Relaxed structures from a DFT study of interstitial H at the asymmetric 52.2° grain boundary (3 -4 0)/(2 -11 10) (Σ75) in fcc Cu

They can include metastable forms and reference structures, such as a clean host or a free molecule. Learned potentials proposed many of the starting structures, and made any amorphous part.

The boundary with its guests taken out again (Cu249), relaxed in r2SCAN:
249
Lattice="9.1162 0 0.0041 2.1037 10.5187 -0.0017 2.767 0.7117 30.1068" pbc="T T T"
Cu 0 0 0
Cu 1.408 7.018 0.012
Cu 6.654 0.491 0.37
Cu 7.363 4 0.374
Cu 8.062 7.504 0.358
Cu 4.202 0.98 0.715
Cu 4.909 4.493 0.72
Cu 5.609 7.991 0.706
Cu 2.45 4.984 1.049
Cu 1.748 1.465 1.058
Cu 3.153 8.488 1.062
Cu 8.396 1.958 1.437
Cu 9.119 5.482 1.438
Cu 9.806 8.979 1.436
Cu 5.954 2.462 1.793
Cu 6.663 5.969 1.797
Cu 7.348 9.456 1.794
Cu 3.504 2.95 2.145
Cu 4.202 6.461 2.123
Cu 4.895 9.941 2.142
Cu 1.034 3.436 2.451
Cu 1.75 6.961 2.509
Cu 2.431 10.44 2.486
Cu 6.977 0.399 2.886
Cu 7.719 3.955 2.873
Cu 8.41 7.443 2.866
Cu 4.535 0.896 3.2
Cu 5.269 4.449 3.243
Cu 5.941 7.914 3.221
Cu 2.091 1.38 3.539
Cu 2.793 4.931 3.513
Cu 3.484 8.411 3.578
Cu 8.717 1.874 3.915
Cu 9.485 5.442 3.943
Cu 10.14 8.904 3.948
Cu 6.297 2.411 4.255
Cu 7.039 5.943 4.338
Cu 7.659 9.344 4.327
Cu 3.873 2.891 4.645
Cu 4.529 6.398 4.62
Cu 5.214 9.842 4.668
Cu 1.363 3.348 4.853
Cu 2.747 10.365 4.956
Cu 2.1 6.919 5.069
Cu 7.258 0.285 5.42
Cu 8.09 3.924 5.352
Cu 8.775 7.386 5.399
Cu 4.837 0.826 5.624
Cu 5.704 4.483 5.797
Cu 6.212 7.805 5.788
Cu 3.084 4.804 5.928
Cu 2.444 1.313 6.003
Cu 3.79 8.367 6.164
Cu 8.98 1.769 6.383
Cu 9.841 5.39 6.479
Cu 10.41 8.889 6.513
Cu 6.626 2.33 6.632
Cu 7.917 9.156 6.927
Cu 7.566 6.161 7.124
Cu 4.584 6.252 7.094
Cu 4.325 3.037 7.222
Cu 1.575 3.186 7.187
Cu 5.482 9.845 7.267
Cu 3.059 10.362 7.365
Cu 2.284 7.041 7.724
Cu 8.261 3.809 7.781
Cu 5.252 0.733 7.92
Cu 7.674 0.295 8.098
Cu 2.797 4.763 8.331
Cu 5.998 7.72 8.315
Cu 2.916 1.539 8.472
Cu 6.028 4.89 8.505
Cu 9.27 8.029 8.623
Cu 6.451 2.531 8.971
Cu 9.618 5.561 8.951
Cu 3.747 8.694 9.061
Cu 10.015 3.104 9.415
Cu 1.038 0.623 9.527
Cu 4.156 6.277 9.527
Cu 7.328 9.325 9.596
Cu 4.327 3.596 9.766
Cu 7.532 6.611 9.821
Cu 4.718 1.205 10.102
Cu 7.867 4.163 10.197
Cu 10.572 9.605 10.156
Cu 11.047 7.168 10.264
Cu 8.193 1.667 10.356
Cu 2.282 4.719 10.699
Cu 5.075 10.204 10.689
Cu 5.53 7.79 10.804
Cu 2.59 2.179 10.898
Cu 5.78 5.215 11.063
Cu 8.9 8.186 11.23
Cu 8.625 10.719 11.304
Cu 6.129 2.745 11.383
Cu 9.277 5.73 11.494
Cu 3.326 8.746 11.677
Cu 9.607 3.24 11.816
Cu 9.947 0.722 11.89
Cu 3.699 6.282 11.974
Cu 6.853 9.305 12.235
Cu 4.01 3.77 12.255
Cu 4.361 1.269 12.43
Cu 7.183 6.768 12.398
Cu 7.522 4.292 12.7
Cu 10.332 9.745 12.747
Cu 10.693 7.281 12.829
Cu 7.869 1.769 12.852
Cu 11.024 4.8 13.151
Cu 5.097 7.82 13.315
Cu 4.723 10.294 13.263
Cu 2.248 2.299 13.358
Cu 5.423 5.318 13.583
Cu 5.766 2.822 13.831
Cu 8.582 8.314 13.78
Cu 8.241 10.823 13.81
Cu 8.931 5.83 14.018
Cu 12.101 8.834 14.249
Cu 9.622 0.821 14.337
Cu 9.262 3.329 14.288
Cu 3.327 6.347 14.466
Cu 3.658 3.851 14.75
Cu 6.483 9.365 14.76
Cu 4.01 1.357 14.859
Cu 6.834 6.858 14.913
Cu 7.167 4.365 15.192
Cu 9.99 9.866 15.246
Cu 7.518 1.858 15.346
Cu 10.343 7.372 15.355
Cu 10.673 4.876 15.64
Cu 4.739 7.894 15.818
Cu 4.378 10.402 15.768
Cu 1.9 2.389 15.857
Cu 5.069 5.393 16.088
Cu 5.76 0.4 16.295
Cu 5.418 2.909 16.326
Cu 8.234 8.401 16.274
Cu 8.578 5.905 16.523
Cu 11.753 8.924 16.748
Cu 9.278 0.928 16.843
Cu 8.904 3.403 16.791
Cu 2.976 6.422 16.954
Cu 3.307 3.942 17.277
Cu 6.131 9.453 17.254
Cu 3.669 1.478 17.359
Cu 6.478 6.93 17.406
Cu 6.818 4.455 17.707
Cu 9.64 9.954 17.675
Cu 7.147 1.918 17.871
Cu 9.99 7.453 17.851
Cu 10.302 4.941 18.132
Cu 4.054 10.501 18.216
Cu 4.393 7.983 18.289
Cu 10.674 2.477 18.429
Cu 4.723 5.493 18.612
Cu 7.871 8.478 18.722
Cu 5.375 0.504 18.801
Cu 5.101 3.037 18.875
Cu 8.221 6.008 19.042
Cu 11.411 9.044 19.207
Cu 8.47 3.433 19.302
Cu 8.925 1.019 19.416
Cu 11.719 6.504 19.407
Cu 5.807 9.555 19.75
Cu 2.953 4.055 19.842
Cu 6.133 7.06 19.909
Cu 3.429 1.618 19.95
Cu 9.283 10.018 20.004
Cu 6.468 4.612 20.285
Cu 9.674 7.627 20.34
Cu 6.673 1.898 20.51
Cu 9.844 4.946 20.578
Cu 12.962 10.599 20.579
Cu 3.986 8.119 20.69
Cu 10.254 2.529 21.045
Cu 7.549 8.692 21.135
Cu 4.383 5.662 21.155
Cu 4.73 3.194 21.483
Cu 7.973 6.333 21.601
Cu 11.085 9.684 21.634
Cu 8.002 3.503 21.791
Cu 11.203 6.46 21.775
Cu 6.327 10.928 22.008
Cu 8.748 10.49 22.185
Cu 5.739 7.414 22.325
Cu 11.717 4.182 22.382
Cu 10.941 0.861 22.741
Cu 8.518 1.378 22.838
Cu 12.425 8.037 22.919
Cu 9.675 8.186 22.883
Cu 9.416 4.971 23.012
Cu 6.434 5.062 22.981
Cu 6.084 2.067 23.178
Cu 7.374 8.893 23.473
Cu 3.59 2.334 23.593
Cu 4.159 5.833 23.627
Cu 5.02 9.454 23.723
Cu 10.211 2.856 23.942
Cu 11.556 9.91 24.102
Cu 10.917 6.419 24.178
Cu 7.789 3.418 24.318
Cu 8.296 6.74 24.309
Cu 9.164 10.397 24.481
Cu 5.226 3.837 24.706
Cu 6.743 10.938 24.685
Cu 5.91 7.299 24.754
Cu 11.9 4.304 25.037
Cu 11.253 0.858 25.15
Cu 12.638 7.875 25.253
Cu 8.787 1.381 25.438
Cu 9.472 4.825 25.486
Cu 10.127 8.332 25.46
Cu 6.342 1.878 25.779
Cu 6.962 5.28 25.768
Cu 7.704 8.812 25.851
Cu 3.86 2.319 26.158
Cu 4.516 5.781 26.162
Cu 5.284 9.349 26.191
Cu 10.517 2.812 26.528
Cu 11.208 6.292 26.593
Cu 11.909 9.843 26.567
Cu 8.059 3.309 26.884
Cu 8.731 6.774 26.862
Cu 9.465 10.327 26.906
Cu 5.59 3.78 27.239
Cu 6.281 7.268 27.233
Cu 7.024 10.824 27.219
Cu 11.569 0.783 27.62
Cu 12.25 4.262 27.597
Cu 12.966 7.787 27.655
Cu 9.105 1.281 27.964
Cu 9.798 4.762 27.983
Cu 10.496 8.273 27.961
Cu 6.652 1.767 28.312
Cu 7.337 5.253 28.308
Cu 8.047 8.761 28.312
Cu 4.194 2.244 28.669
Cu 4.882 5.741 28.668
Cu 5.604 9.265 28.669
Cu 10.848 2.735 29.043
Cu 12.253 9.758 29.048
Cu 11.55 6.238 29.057
Cu 8.391 3.232 29.4
Cu 9.091 6.73 29.385
Cu 9.798 10.243 29.391
Cu 5.938 3.719 29.747
Cu 6.638 7.223 29.732
Cu 7.346 10.732 29.735
Cu 3.476 4.204 30.09
